Relaxed structures: F-43m InSb(110) on Fm-3m NaCl(100)

3 cells of InSb(110) on 6 of NaCl(100), with [1-1-2] along [011]; the film is strained by +4.2% and −1.8% in the plane and −0.5% along its normal. The learned potential PET-MAD placed the film on the substrate, for up to three pairs of terminations. DFT then relaxed up to 6 Å on each side of the interface, with the rest of the substrate held and the rest of the film rigid, and the same atoms of each slab alone.

The interface (42 Cl, 30 In, 42 Na and 30 Sb atoms), relaxed in r2SCAN+rVV10:
144
Lattice="7.8509 0 0 0 11.7764 0 0 0 56" pbc="T T F"
Cl 1.966 1.96 7.472
Cl 5.891 1.96 7.472
Cl 1.966 5.886 7.472
Cl 5.891 5.886 7.472
Cl 1.966 9.811 7.472
Cl 5.891 9.811 7.472
Na 0.003 -0.001 7.578
Na 3.929 -0.001 7.578
Na 0.003 3.925 7.578
Na 3.929 3.925 7.578
Na 0.003 7.85 7.578
Na 3.929 7.85 7.578
Cl 0.003 -0.001 10.317
Cl 3.928 -0.001 10.317
Na 1.974 1.968 10.286
Na 5.899 1.968 10.286
Cl 0.003 3.925 10.317
Cl 3.928 3.925 10.317
Na 1.974 5.893 10.286
Na 5.899 5.893 10.286
Cl 0.003 7.85 10.317
Cl 3.928 7.85 10.317
Na 1.974 9.819 10.286
Na 5.899 9.819 10.286
Na 0 0 13.084
Na 3.926 0 13.084
Cl 1.963 1.963 13.084
Cl 5.888 1.963 13.084
Na 0 3.925 13.084
Na 3.926 3.925 13.084
Cl 1.963 5.888 13.084
Cl 5.888 5.888 13.084
Na 0 7.851 13.084
Na 3.926 7.851 13.084
Cl 1.963 9.814 13.084
Cl 5.888 9.814 13.084
Cl 0 0 15.86
Cl 3.926 0 15.86
Na 1.963 1.963 15.86
Na 5.888 1.963 15.86
Cl 0 3.925 15.86
Cl 3.926 3.925 15.86
Na 1.963 5.888 15.86
Na 5.888 5.888 15.86
Cl 0 7.851 15.86
Cl 3.926 7.851 15.86
Na 1.963 9.814 15.86
Na 5.888 9.814 15.86
Na 0 0 18.636
Na 3.926 0 18.636
Cl 1.963 1.963 18.636
Cl 5.888 1.963 18.636
Na 0 3.925 18.636
Na 3.926 3.925 18.636
Cl 1.963 5.888 18.636
Cl 5.888 5.888 18.636
Na 0 7.851 18.636
Na 3.926 7.851 18.636
Cl 1.963 9.814 18.636
Cl 5.888 9.814 18.636
Cl 3.937 0.005 21.393
Cl 7.849 0.002 21.42
Na 1.964 1.959 21.411
Cl 0.008 3.928 21.402
Cl 3.925 3.929 21.429
Na 1.967 5.895 21.433
Na 5.892 5.885 21.438
Cl 0.007 7.857 21.404
Cl 3.928 7.851 21.402
Na 5.892 9.815 21.412
Na 5.895 1.975 21.46
Na 1.969 9.819 21.46
Na 3.938 0.014 24.11
Na 0.037 3.927 24.138
Na 3.961 7.84 24.142
Na 7.827 7.88 24.14
Cl 1.969 1.928 24.161
Na 3.899 3.936 24.21
Cl 1.95 5.943 24.249
Cl 5.92 5.857 24.222
Cl 5.875 9.824 24.182
Na 0.017 11.757 24.194
Cl 5.893 2.002 24.32
Cl 1.993 9.808 24.293
Sb 1.77 3.846 27.414
Sb 4.377 7.776 27.44
Sb 6.989 11.693 27.431
In 7.173 2.644 28.163
In 1.946 6.568 28.183
In 4.552 10.496 28.19
In 2.833 2.939 29.885
In 5.468 6.857 29.892
In 0.225 10.787 29.888
Sb 2.857 0.057 29.977
Sb 5.475 3.974 29.963
Sb 0.244 7.905 29.972
Sb 6.822 0.016 32.239
In 6.813 2.902 32.239
Sb 1.588 3.941 32.239
In 1.579 6.828 32.239
Sb 4.205 7.867 32.239
In 4.196 10.753 32.239
Sb 2.896 0.016 34.534
In 2.888 2.902 34.534
Sb 5.513 3.941 34.534
In 5.505 6.828 34.534
Sb 0.279 7.867 34.534
In 0.271 10.753 34.534
Sb 6.822 0.016 36.829
In 6.813 2.902 36.83
Sb 1.588 3.941 36.829
In 1.579 6.828 36.83
Sb 4.205 7.867 36.829
In 4.196 10.753 36.83
Sb 2.896 0.016 39.124
In 2.888 2.902 39.125
Sb 5.513 3.941 39.124
In 5.505 6.828 39.125
Sb 0.279 7.867 39.124
In 0.271 10.753 39.125
Sb 6.822 0.016 41.42
In 6.813 2.902 41.42
Sb 1.588 3.941 41.42
In 1.579 6.828 41.42
Sb 4.205 7.867 41.42
In 4.196 10.753 41.42
Sb 2.896 0.016 43.715
In 2.888 2.902 43.715
Sb 5.513 3.941 43.715
In 5.505 6.828 43.715
Sb 0.279 7.867 43.715
In 0.271 10.753 43.715
Sb 6.787 0.046 45.982
Sb 1.553 3.971 45.982
Sb 4.17 7.897 45.982
In 6.775 2.933 46.062
In 1.541 6.859 46.062
In 4.158 10.784 46.062
In 3.265 2.614 47.735
In 5.882 6.539 47.735
In 0.648 10.465 47.735
Sb 5.679 3.831 48.543
Sb 0.445 7.756 48.543
Sb 3.062 11.682 48.543

The strained slab of F-43m InSb(110) alone (30 In and 30 Sb atoms), relaxed in r2SCAN+rVV10:
60
Lattice="7.8509 0 0 0 11.7764 0 0 0 34.56" pbc="T T F"
Sb 1.773 3.838 6.704
Sb 4.391 7.762 6.702
Sb 7.006 11.688 6.704
In 7.204 2.632 7.51
In 1.97 6.559 7.511
In 4.586 10.482 7.512
In 2.85 2.945 9.183
In 5.466 6.87 9.182
In 0.233 10.795 9.183
Sb 2.87 0.056 9.278
Sb 5.487 3.981 9.278
Sb 0.253 7.906 9.278
Sb 6.834 0.024 11.542
In 6.826 2.91 11.542
Sb 1.6 3.949 11.542
In 1.592 6.835 11.542
Sb 4.217 7.875 11.542
In 4.209 10.761 11.542
Sb 2.909 0.024 13.837
In 2.901 2.91 13.837
Sb 5.526 3.949 13.837
In 5.518 6.835 13.837
Sb 0.292 7.875 13.837
In 0.283 10.761 13.837
Sb 6.834 0.024 16.132
In 6.826 2.91 16.133
Sb 1.6 3.949 16.132
In 1.592 6.835 16.133
Sb 4.217 7.875 16.132
In 4.209 10.761 16.133
Sb 2.909 0.024 18.427
In 2.901 2.91 18.428
Sb 5.526 3.949 18.427
In 5.518 6.835 18.428
Sb 0.292 7.875 18.427
In 0.283 10.761 18.428
Sb 6.834 0.024 20.722
In 6.826 2.91 20.723
Sb 1.6 3.949 20.722
In 1.592 6.835 20.723
Sb 4.217 7.875 20.722
In 4.209 10.761 20.723
Sb 2.909 0.024 23.018
In 2.901 2.91 23.018
Sb 5.526 3.949 23.018
In 5.518 6.835 23.018
Sb 0.292 7.875 23.018
In 0.283 10.761 23.018
Sb 6.799 0.054 25.284
Sb 1.565 3.979 25.284
Sb 4.182 7.905 25.284
In 6.787 2.941 25.365
In 1.554 6.866 25.365
In 4.17 10.792 25.365
In 3.277 2.622 27.038
In 5.895 6.547 27.038
In 0.66 10.473 27.038
Sb 5.691 3.838 27.846
Sb 0.457 7.764 27.846
Sb 3.074 11.689 27.846
